Relaxed structures: amorphous In51Sn29Zn12Ge8 oxide

A learned potential made each cell by melting and quenching, and DFT then relaxed it at 0 K.

A cell of the glass, with its volume free (Ge3In20O63Sn11Zn5), relaxed in r2SCAN+rVV10:
102
Lattice="10.904 0 0 0 10.904 0 0 0 10.904" pbc="T T T"
O 2.167 7.951 0.005
O 0.117 4.745 0.348
In 4.227 4.167 0.4
O 9.988 9.965 0.535
In 4.249 1.065 0.657
O 3.113 5.836 0.706
O 8.009 7.98 0.722
O 2.127 0.552 0.911
In 7.205 3.387 0.987
In 9.226 1.031 1.138
In 1.471 2.58 1.205
O 6.12 5.167 1.329
O 10.569 7.143 1.371
O 9.087 3.134 1.634
Ge 2.793 7.353 1.737
O 3.651 2.829 2.018
O 5.21 10.738 2.001
Ge 0.113 5.544 2.069
In 9.165 8.699 2.275
O 2.343 8.923 2.368
O 4.451 7.543 2.452
O 8.085 10.803 2.537
O 10.796 1.311 2.595
O 6.33 2.226 2.553
In 1.248 10.609 2.591
O 0.898 3.931 2.756
O 1.654 6.345 2.848
Zn 5.72 6.211 2.944
Ge 6.477 0.413 3.181
O 9.672 5.309 3.196
In 4.135 9.487 3.44
O 10.606 9.541 3.54
In 9.844 3.124 3.615
O 2.811 0.276 3.81
Sn 4.775 2.9 3.786
O 4.408 4.984 3.858
O 8.312 8.056 4.062
In 2.297 4.813 4.179
O 6.175 9.723 4.174
O 7.066 5.637 4.273
O 5.356 1.084 4.527
O 8.396 1.819 4.487
In 9.72 0.218 4.761
Sn 8.962 6.288 4.836
O 2.902 8.402 4.828
Zn 0.917 8.544 4.8
O 3.084 2.982 4.97
O 0.117 2.15 5.205
O 10.779 7.01 5.426
In 2.048 1.171 5.494
O 5.828 3.436 5.464
O 9.255 4.299 5.674
Sn 7.197 8.86 5.721
Sn 5.709 5.435 5.751
O 5.564 7.519 5.752
O 0.62 10.445 5.774
Zn 7.692 2.997 5.864
O 1.296 4.738 6.066
O 8.478 10.344 6.253
O 3.816 5.719 6.532
O 8.227 7.212 6.511
Sn 3.658 7.779 6.481
In 5.348 1.003 6.607
Sn 10.803 3.37 6.796
O 3.389 0.397 6.925
Zn 3.05 3.904 6.927
O 1.723 8.119 7.213
O 5.999 9.914 7.192
In 0.668 6.359 7.27
O 6.824 4.949 7.382
O 6.979 1.979 7.498
O 1.654 2.513 7.51
In 0.625 9.786 7.686
O 4.356 2.753 7.878
O 9.688 2.351 8.103
In 8.396 6.068 8.247
In 8.356 0.686 8.339
O 10.311 4.859 8.268
O 4.173 8.18 8.316
Sn 2.974 1.421 8.696
In 6.1 3.564 8.764
O 9.844 10.175 8.78
O 1.975 5.952 8.939
O 1.697 10.831 9.045
O 10.04 7.444 9.089
O 7.277 7.681 9.097
Sn 5.588 9.437 9.15
O 4.503 0.222 9.614
O 5.014 5.428 9.671
O 7.327 10.287 9.737
Sn 3.561 6.903 9.78
Sn 9.72 3.402 9.938
O 8.03 4.647 9.937
Sn 8.801 8.882 9.98
O 8.286 1.923 10.326
O 2.912 2.636 10.387
In 0.549 6.654 10.385
Zn 0.629 10.896 10.566
O 0.032 1.98 10.703
O 5.638 2.737 10.672
O 5.03 8.144 10.657
In 6.547 6.672 10.847

A cell of the glass, with its volume free (Ge3In20O62Sn11Zn4), relaxed in r2SCAN+rVV10:
100
Lattice="10.9187 0 0 0 10.9187 0 0 0 10.9187" pbc="T T T"
In 9.409 5.322 0.02
O 8.943 0.696 0.06
O 2.767 3.437 0.1
O 5.936 3.942 0.147
O 4.111 6.096 0.066
In 9.684 9.552 0.197
In 7.224 2.379 0.647
O 6.305 7.529 0.895
Zn 4.711 0.464 1.113
In 1.964 10.045 1.187
O 9.01 3.547 1.328
Sn 5.574 5.574 1.319
O 1.353 7.721 1.336
O 4.061 9.436 1.271
In 10.287 1.63 1.692
O 7.484 5.625 1.923
O 0.075 10.565 1.945
O 6.336 1.114 1.965
O 10.064 6.072 1.952
O 8.651 9.227 2.013
Sn 2.769 3.25 2.095
O 3.393 1.347 2.34
O 2.227 5.28 2.373
O 4.644 4.201 2.495
Sn 7.505 7.703 2.502
O 0.825 2.803 2.67
Sn 0.807 6.581 2.981
In 7.582 10.824 3.041
Sn 8.942 4.816 3.074
O 4.921 6.772 3.123
O 8.948 1.481 3.253
In 4.23 8.781 3.337
O 2.291 9.8 3.353
O 6.451 9.07 3.55
Sn 3.678 5.377 3.9
Zn 0.321 10.091 3.87
O 8.227 6.717 4.103
O 2.899 3.492 4.182
O 10.765 4.979 4.245
O 0.075 8.044 4.273
In 3.308 0.698 4.375
O 2.28 6.71 4.55
Sn 0.958 3.167 4.662
O 8.033 4.129 4.689
O 4.423 10.01 4.994
O 7.1 0.416 5.106
O 1.394 1.18 5.052
In 8.76 1.684 5.331
In 6.714 5.93 5.326
O 9.869 10.614 5.281
O 4.719 5.179 5.613
O 10.318 2.849 5.883
In 6.266 9.548 5.885
O 4.226 1.795 5.997
Sn 1.032 7.559 5.964
O 5.674 7.591 6.037
In 9.595 4.795 6.203
Zn 6.048 1.591 6.355
O 1.772 3.705 6.484
O 7.56 2.643 6.84
In 3.874 3.631 6.83
Zn 1.603 1.568 6.941
O 8.164 8.86 6.913
Ge 9.582 9.912 6.859
O 0.132 6.111 6.963
O 2.625 8.146 6.968
O 7.902 5.742 7.062
O 0.161 9.009 7.258
In 4.263 6.88 7.401
O 5.892 10.911 7.666
O 2.441 0.077 7.81
O 9.299 0.363 7.979
O 5.576 4.238 8.086
O 3.127 5.214 8.192
Sn 7.537 4.058 8.344
In 1.022 4.709 8.305
O 9.715 3.995 8.394
O 1.034 2.449 8.605
In 7.694 7.457 8.626
Sn 1.833 9.247 8.607
Sn 4.225 0.384 8.85
O 3.613 2.371 8.833
O 5.637 7.368 8.85
In 7.428 0.15 9.223
In 9.94 1.992 9.295
O 3.783 9.365 9.255
O 1.908 7.391 9.392
O 7.812 2.417 9.53
O 7.817 5.6 9.709
In 4.317 4.338 9.778
O 8.053 9.177 9.752
Ge 2.055 2.081 10.074
O 5.65 0.63 10.277
O 0.758 9.755 10.257
O 0.558 5.271 10.355
O 10.017 7.462 10.515
O 2.874 0.606 10.629
In 4.705 8.1 10.597
Ge 0.817 7.04 10.679
O 0.44 2.008 10.892

A cell of the glass, with its volume free (Ge3In18O60Sn11Zn5), relaxed in r2SCAN+rVV10:
97
Lattice="10.7584 0 0 0 10.7584 0 0 0 10.7584" pbc="T T T"
In 9.827 5.007 0.002
O 2.734 5.529 0.249
O 1.776 0.816 0.471
O 7.908 5.565 0.539
O 2.915 8.438 0.466
Zn 1.372 9.728 0.454
O 5.298 4.79 0.698
O 3.637 2.616 0.838
O 10.647 3.283 0.78
O 4.575 0.153 0.937
In 7.318 7.651 0.92
Ge 3.672 4.309 1.093
In 1.576 6.979 1.326
In 9.297 1.909 1.424
O 8.657 10.688 1.474
O 7.265 2.486 1.616
O 10.724 5.857 1.879
In 6.41 0.592 1.988
Sn 6.838 4.487 1.963
In 4.306 8.96 2.033
O 6.38 9.232 2.005
O 0.685 8.836 2.102
In 2.934 1.269 2.287
O 6.091 6.508 2.591
O 8.634 7.739 2.616
O 3.139 4.63 2.742
O 3.156 7.335 2.845
In 9.648 9.628 2.983
O 8.454 4.559 3.161
O 2.919 10.129 3.296
O 4.799 1.177 3.508
O 9.831 1.663 3.49
O 1.694 2.202 3.615
O 5.621 4.1 3.597
Sn 9.66 6.173 3.566
Sn 4.469 5.901 3.739
In 6.91 7.947 4.098
In 1.751 8.513 4.091
O 5.063 8.843 4.227
O 7.254 1.797 4.6
In 8.878 3.114 4.649
In 1.924 4.124 4.554
O 0.058 7.494 4.572
O 8.179 9.664 4.619
O 0.249 10.058 4.618
O 10.642 4.787 4.759
Sn 5.395 2.567 4.927
Sn 0.487 1.232 4.958
Sn 4.107 10.387 4.982
O 2.958 5.964 5.078
O 8.342 6.747 5.151
O 5.64 6.422 5.362
O 3.591 3.19 5.521
O 2.486 0.625 5.918
O 5.5 0.569 6.04
In 9.562 8.355 6.045
O 2.925 8.848 5.972
Sn 7.613 0.31 6.057
O 0.797 2.871 6.12
O 9.473 1.222 6.256
Zn 7.137 5.43 6.339
O 8.646 4.09 6.461
O 6.031 3.594 6.571
In 4.005 6.968 6.615
Sn 10.454 4.761 6.948
O 1.651 5.014 7.18
O 7.99 9.321 7.18
In 2.631 2.608 7.27
O 0.289 9.133 7.405
Sn 2.023 10.096 7.451
O 10.086 6.776 7.554
O 5.147 8.452 7.671
O 7.31 1.36 7.835
Zn 9.079 2.169 8.135
Ge 6.1 2.655 8.083
O 7.204 6.217 8.101
O 1.508 1.091 8.316
O 4.474 1.977 8.343
O 2.148 7.5 8.43
O 4.172 5.875 8.496
Sn 6.956 8.117 8.452
Ge 0.359 7.749 8.701
O 10.13 3.784 8.764
Sn 2.284 5.388 9.022
O 3.31 10.039 8.952
O 2.332 3.4 9.275
O 6.69 3.591 9.379
Zn 5.994 5.39 9.508
In 3.98 8.118 9.466
O 9.547 1.227 9.913
In 0.669 2.214 9.897
O 0.52 6.257 9.887
In 3.636 1.073 10.027
O 8.106 8.66 9.989
O 0.086 8.923 10.008
O 5.801 7.435 10.201
Zn 9.246 10.145 10.179

A cell of the glass, with its volume free (Ge3In20O62Sn11Zn4), relaxed in r2SCAN+rVV10:
100
Lattice="10.9421 0 0 0 10.9421 0 0 0 10.9421" pbc="T T T"
O 6.033 6.023 0.029
Zn 2.748 6.207 0.149
O 1.832 9.87 0.298
O 4.502 0.223 0.415
O 4.657 3.319 0.45
O 1.501 4.669 0.372
O 0.249 1.138 0.906
O 7.688 2.501 0.882
O 1.275 7.343 0.912
O 4.122 8.205 0.975
O 9.652 9.815 1.054
In 10.854 5.74 1.214
In 1.425 2.823 1.328
O 8.621 5.391 1.58
O 7.266 7.722 1.564
Zn 7.776 9.686 1.726
O 3.6 5.689 1.848
Sn 5.316 6.798 1.808
Ge 10.412 0.074 2.069
O 10.662 3.768 2.058
In 2.274 8.809 2.062
Sn 8.862 3.079 2.325
Sn 4.348 3.841 2.327
In 4.832 0.453 2.402
O 3.001 2.275 2.486
O 6.075 5.021 2.678
O 9.25 1.106 2.896
Sn 8.445 6.876 2.997
O 0.558 10.042 3.146
O 6.543 10.328 3.07
O 5.489 2.28 3.255
O 10.418 6.613 3.273
O 3.408 10.176 3.366
O 5.303 7.392 3.79
O 8.732 8.755 3.772
O 2.089 7.769 3.925
O 8.68 3.522 4.249
O 3.921 4.416 4.277
In 1.871 0.228 4.465
O 0.982 4.181 4.641
In 10.891 8.305 4.571
In 2.222 5.763 4.661
O 8.001 6.093 4.729
In 5.949 5.584 4.786
O 0.336 1.522 4.919
Sn 7.238 9.716 4.881
Sn 4.675 2.588 5.05
In 3.876 8.444 4.997
In 9.956 5.082 5.185
O 2.968 1.749 5.463
In 9.237 1.911 5.461
O 8.459 0.081 5.671
O 5.471 9.523 5.794
O 0.362 6.606 5.859
O 5.84 1.285 6.06
O 5.576 3.987 6.148
O 2.728 9.949 6.084
Sn 1.331 2.799 6.211
O 3.294 6.701 6.235
O 10.917 9.612 6.184
O 8.106 8.504 6.462
O 10.362 3.471 6.607
O 6.014 6.579 6.771
O 8.84 5.735 7.245
Ge 7.643 7.005 7.236
Zn 9.29 10.026 7.195
In 4.462 10.842 7.17
O 8.101 2.781 7.298
O 2.359 4.207 7.27
O 1.025 1.204 7.548
Sn 1.324 10.006 7.625
Sn 6.173 2.633 7.672
In 4.331 5.445 7.656
In 1.303 6.351 7.738
O 4.305 1.837 8.015
Sn 9.4 3.997 8.37
O 7.931 10.662 8.421
O 1.271 8.212 8.612
O 5.581 4.256 8.738
O 2.924 10.576 8.729
O 5.282 9.467 8.799
O 0.134 4.976 8.861
O 7.553 7.734 9.022
O 10.673 10.275 9.035
O 2.955 5.939 9.185
Ge 6.963 9.468 9.245
Zn 1.86 4.129 9.37
In 0.553 1.165 9.639
O 6.421 1.927 9.582
O 9.742 2.309 9.564
O 8.22 4.764 9.823
In 4.147 1.77 10.061
In 8.183 1.064 10.193
O 2.131 2.361 10.203
In 3.715 9.514 10.32
In 0.201 8.728 10.49
In 6.473 3.888 10.63
Sn 7.965 6.525 10.76
O 9.807 7.147 10.82
O 7.215 10.153 10.849

A cell of the glass, with its volume free (Ge3In20O63Sn11Zn5), relaxed in r2SCAN+rVV10:
102
Lattice="10.946 0 0 0 10.946 0 0 0 10.946" pbc="T T T"
In 6.563 0.695 0.136
O 5.064 2.284 0.232
Ge 4.527 5.885 0.246
Ge 3.343 3.027 0.381
O 6.356 5.962 0.543
Sn 6.517 8.14 0.634
O 0.145 10.575 0.697
O 1.421 3.695 0.798
In 0.037 5.504 0.832
In 2.189 7.85 0.956
O 4.187 4.468 1.236
O 8.95 5.501 1.179
O 4.444 7.449 1.255
O 5.985 9.921 1.458
O 9.632 8.833 1.905
O 3.189 2.266 2.023
O 7.193 3.673 1.954
O 6.927 1.188 2.257
O 1.063 6.517 2.282
Sn 7.348 5.604 2.406
In 5.296 2.734 2.45
O 7.098 7.687 2.498
In 8.687 2.217 2.711
Sn 1.384 2.736 2.774
O 10.453 3.409 2.814
O 1.962 8.979 2.755
In 0.031 10.151 2.829
Zn 4.806 7.363 3.186
O 1.311 0.791 3.266
In 3.056 10.589 3.396
Sn 6.3 10.556 3.399
O 9.427 0.424 3.503
In 8.985 7.881 3.538
O 4.713 0.867 3.592
O 5.982 5.853 3.892
O 8.651 5.856 3.926
O 3.29 6.286 3.907
O 4.785 9.15 4.025
Sn 1.387 7.023 4.212
O 2.348 3.184 4.479
O 5.044 3.424 4.453
O 10.765 8.369 4.468
O 8.351 2.89 4.697
Zn 9.752 4.389 4.688
O 7.147 0.061 5.104
O 0.538 5.347 5.073
Sn 4.479 5.22 5.166
O 8.061 8.286 5.346
In 3.995 1.882 5.421
In 9.269 1.141 5.503
O 3.014 10.804 5.534
In 7.295 6.403 5.698
O 2.101 8.104 5.729
Sn 3.934 8.689 5.909
O 0.059 2.386 6.04
O 5.055 7.014 6.023
Sn 1.425 3.861 6.173
O 10.539 10.634 6.317
O 8.801 4.902 6.435
Zn 7.497 3.312 6.509
O 3.138 4.929 6.605
In 9.684 8.807 6.551
In 1.342 0.608 6.738
O 6.047 4.704 6.723
In 6.526 0.123 7.126
O 5.283 1.799 7.066
O 2.564 2.295 7.085
O 8.161 1.638 7.325
O 5.021 9.545 7.298
O 7.302 6.89 7.818
O 10.397 7.314 7.769
O 8.19 9.924 7.799
O 0.934 4.679 8.027
In 9.741 5.412 8.172
Ge 6.387 5.486 8.316
O 2.865 7.886 8.341
O 2.581 10.797 8.401
In 2.935 5.725 8.527
In 3.958 1.767 8.722
Zn 0.954 7.998 8.766
Zn 7.388 8.541 8.821
O 7.652 4.468 8.94
In 9.088 0.731 9.023
O 0.16 1.372 9.015
Sn 4.058 9.432 9.127
O 10.863 9.66 9.178
O 4.958 5.655 9.312
O 5.299 0.191 9.38
In 0.958 3.202 9.614
O 3.172 3.685 9.555
O 5.642 8.399 9.806
O 10.204 4.445 10.036
Sn 1.335 10.893 10.082
O 2.458 1.58 10.445
O 8.223 7.795 10.492
O 8.286 10.394 10.503
O 8.205 2.009 10.588
O 2.823 6.214 10.62
O 0.329 7.478 10.723
O 2.777 9.537 10.735
In 8.163 4.019 10.858
Sn 9.799 9.027 10.882

A cell of the glass, with its volume free (Ge3In18O60Sn11Zn5), relaxed in r2SCAN+rVV10:
97
Lattice="10.8118 0 0 0 10.8118 0 0 0 10.8118" pbc="T T T"
In 4.833 5.623 0.126
In 5.924 2.69 0.202
O 0.829 8.646 0.181
O 8.824 9.615 0.191
O 0.839 5.136 0.297
Sn 7.643 7.994 0.333
O 10.777 0.609 0.469
O 7.76 1.659 0.538
O 3.209 7.275 0.478
In 1.928 1.362 0.737
O 6.125 9.222 0.696
O 3.067 10.442 0.839
In 8.69 5.017 0.888
O 4.538 3.881 1.258
O 4.944 1.372 1.462
In 9.012 0.456 1.79
O 7.835 6.794 1.943
Zn 0.796 9.507 1.933
O 1.523 2.995 2.022
Ge 1.074 4.662 1.951
O 5.126 6.402 2.129
Sn 5.642 10.464 2.08
O 7.499 4.123 2.407
O 10.188 4.81 2.5
Sn 3.417 7.36 2.515
O 1.602 0.516 2.863
O 2.214 5.622 2.877
O 9.973 9.736 2.9
In 4.482 2.809 3.036
O 9.791 1.936 3.098
O 1.926 8.551 3.21
O 4.598 9.071 3.174
O 7.312 10.802 3.164
Sn 6.626 5.807 3.31
Sn 8.987 3.647 3.765
In 3.122 10.46 3.801
O 4.905 0.855 3.942
In 0.946 2.151 3.962
O 2.855 2.986 4.348
O 5.336 4.422 4.37
O 3.587 6.977 4.591
O 8.127 5.286 4.72
O 6.494 7.282 4.733
O 7.586 2.593 4.756
In 3.288 4.944 4.896
In 10.055 9.922 4.881
Sn 6.733 0.764 4.985
Zn 1.79 7.869 5.053
O 10.498 3.459 5.203
In 4.918 8.411 5.462
O 0.626 0.799 5.729
O 3.118 9.629 5.702
O 8.629 0.394 5.868
O 8.931 8.472 5.851
O 1.046 6.384 6.01
Sn 7.886 6.809 6.133
In 6.594 3.737 6.186
O 5.967 10.105 6.205
O 0.662 9.026 6.321
O 5.747 1.89 6.433
Zn 0.743 4.55 6.581
In 9.831 2.013 6.734
O 2.839 4.46 6.858
Sn 1.86 10.586 7.001
O 6.722 5.478 7.215
O 9.378 6.075 7.293
O 4.525 7.292 7.256
O 3.297 1.108 7.435
In 8.327 9.806 7.515
Sn 0.176 7.326 7.584
O 8.207 3.089 7.723
O 7.12 8.1 7.719
Sn 5.247 0.558 7.893
O 0.407 3.115 7.869
Zn 3.067 6.13 7.974
O 9.754 0.53 8.461
In 3.295 3.086 8.454
Ge 5.55 7.994 8.483
O 7.08 0.263 8.628
O 2 7.707 8.607
O 9.847 8.637 8.565
O 0.747 5.529 8.705
In 8.144 5.079 8.763
O 4.649 9.53 8.806
O 1.543 10.428 8.96
O 4.985 2.084 9.23
O 3.816 4.96 9.302
In 8.393 1.795 9.425
Ge 0.473 3.948 9.523
Sn 10.539 9.977 9.887
O 1.825 2.828 9.994
O 5.987 7.162 9.963
O 9.59 3.715 10.096
In 2.91 9.145 10.086
O 8.779 6.552 10.239
O 6.879 4.485 10.407
Zn 1.36 6.82 10.377
